Relaxed crystal structures

Y4Sc2O9 (C2/m), relaxed in r2SCAN:
{"group": "C2/m", "cell": {"a": 13.787, "b": 3.395, "c": 8.455, "beta": 102.26}, "sites": [["Y", "4i", 0.6346, 0, 0.4876], ["Y", "4i", 0.6848, 0, 0.1305], ["Sc", "4i", 0.9696, 0, 0.1847], ["O", "4i", 0.1199, 0, 0.2747], ["O", "4i", 0.8302, 0, 0.0444], ["O", "4i", 0.7862, 0, 0.3796], ["O", "4i", 0.4669, 0, 0.3296], ["O", "2b", 0, 0.5, 0]]}

La4Y2O9 (C2/m), relaxed in r2SCAN:
{"group": "C2/m", "cell": {"a": 6.67, "b": 11.548, "c": 6.014, "beta": 89.63}, "sites": [["Y", "4i", 0.343, 0, 0.2503], ["La", "8j", 0.3308, 0.337, 0.245], ["O", "4i", 0.3405, 0, 0.6337], ["O", "8j", 0.328, 0.338, 0.6545], ["O", "2a", 0, 0, 0], ["O", "4g", 0, 0.3542, 0]]}

La4Y2O9 (C2/m), no spin, relaxed in r2SCAN:
{"group": "C2/m", "cell": {"a": 13.728, "b": 3.852, "c": 8.981, "beta": 103.15}, "sites": [["Y", "4i", 0.6399, 0, 0.534], ["La", "4i", 0.6966, 0, 0.1484], ["La", "4i", 0.9782, 0, 0.1957], ["O", "4i", 0.1824, 0, 0.3501], ["O", "4i", 0.8276, 0, 0.006], ["O", "4i", 0.849, 0, 0.3345], ["O", "4i", 0.503, 0, 0.3471], ["O", "2b", 0, 0.5, 0]]}
